Relaxed crystal structures

Sn3BrF5 (P21/c), relaxed in r2SCAN:
{"group": "P2_1/c", "cell": {"a": 4.398, "b": 12.553, "c": 13.483, "beta": 109.01}, "sites": [["Sn", "4e", 0.0079, 0.1242, 0.1568], ["Sn", "4e", 0.449, 0.1624, 0.8717], ["Sn", "4e", 0.5014, 0.6048, 0.8982], ["Br", "4e", 0.1425, 0.6166, 0.1238], ["F", "4e", 0.1021, 0.6219, 0.5122], ["F", "4e", 0.13, 0.163, 0.6551], ["F", "4e", 0.2838, 0.6082, 0.7272], ["F", "4e", 0.367, 0.5053, 0.3784], ["F", "4e", 0.4182, 0.7211, 0.3929]]}

SnBrF (P4/nmm), relaxed in r2SCAN:
{"group": "P4/nmm", "origin": 2, "cell": {"a": 4.055, "c": 8.067}, "sites": [["Sn", "2c", 0.25, 0.25, 0.1803], ["F", "2a", 0.75, 0.25, 0], ["Br", "2c", 0.25, 0.25, 0.6633]]}

InSnF3 (P21/c), relaxed in r2SCAN:
{"group": "P2_1/c", "cell": {"a": 5.541, "b": 10.589, "c": 8.163, "beta": 119.34}, "sites": [["Sn", "4e", 0.5492, 0.1327, 0.3787], ["In", "4e", 0.1458, 0.0975, 0.8552], ["F", "4e", 0.6294, 0.4182, 0.65], ["F", "4e", 0.1681, 0.0662, 0.1621], ["F", "4e", 0.3392, 0.0569, 0.5486]]}

InSn2F5 (P-1), relaxed in r2SCAN:
{"group": "P-1", "cell": {"a": 6.624, "b": 4.767, "c": 10.238, "alpha": 88.72, "beta": 84.38, "gamma": 83.81}, "sites": [["In", "2i", 0.2411, 0.32, 0.0226], ["Sn", "2i", 0.1244, 0.6611, 0.351], ["Sn", "2i", 0.6169, 0.2348, 0.3126], ["F", "2i", 0.2118, 0.7287, 0.1583], ["F", "2i", 0.5689, 0.3258, 0.1167], ["F", "2i", 0.2576, 0.2426, 0.3158], ["F", "2i", 0.4726, 0.6342, 0.3639], ["F", "2i", 0.8745, 0.4819, 0.2626]]}

InSnF3 (P4/nmm), relaxed in r2SCAN:
{"group": "P4/nmm", "origin": 2, "cell": {"a": 4.347, "c": 10.385}, "sites": [["In", "2c", 0.25, 0.25, 0.3627], ["Sn", "2c", 0.25, 0.25, 0.8633], ["F", "4f", 0.75, 0.25, 0.1975], ["F", "2c", 0.25, 0.25, 0.6641]]}

InSnF3 (C2/m), relaxed in r2SCAN:
{"group": "C2/m", "cell": {"a": 9.522, "b": 4.265, "c": 10.63, "beta": 103.91}, "sites": [["In", "4i", 0.1196, 0, 0.4162], ["Sn", "4i", 0.373, 0, 0.147], ["F", "4i", 0.1096, 0, 0.7847], ["F", "4i", 0.2001, 0, 0.2304], ["F", "4i", 0.4784, 0, 0.675]]}

InSnF3 (P4mm), relaxed in r2SCANh:
{"group": "P4mm", "cell": {"a": 4.309, "c": 5.733}, "sites": [["In", "1a", 0, 0, 0.452], ["Sn", "1b", 0.5, 0.5, 0.035], ["F", "2c", 0.5, 0, 0.1476], ["F", "1b", 0.5, 0.5, 0.393]]}

Sn2BrF3 (P213), relaxed in r2SCAN:
{"group": "P2_13", "cell": {"a": 8.055}, "sites": [["Sn", "4a", 0.1004, 0.1004, 0.1004], ["Sn", "4a", 0.4416, 0.4416, 0.4416], ["Br", "4a", 0.7651, 0.7651, 0.7651], ["F", "12b", 0.3628, 0.1182, 0.1168]]}
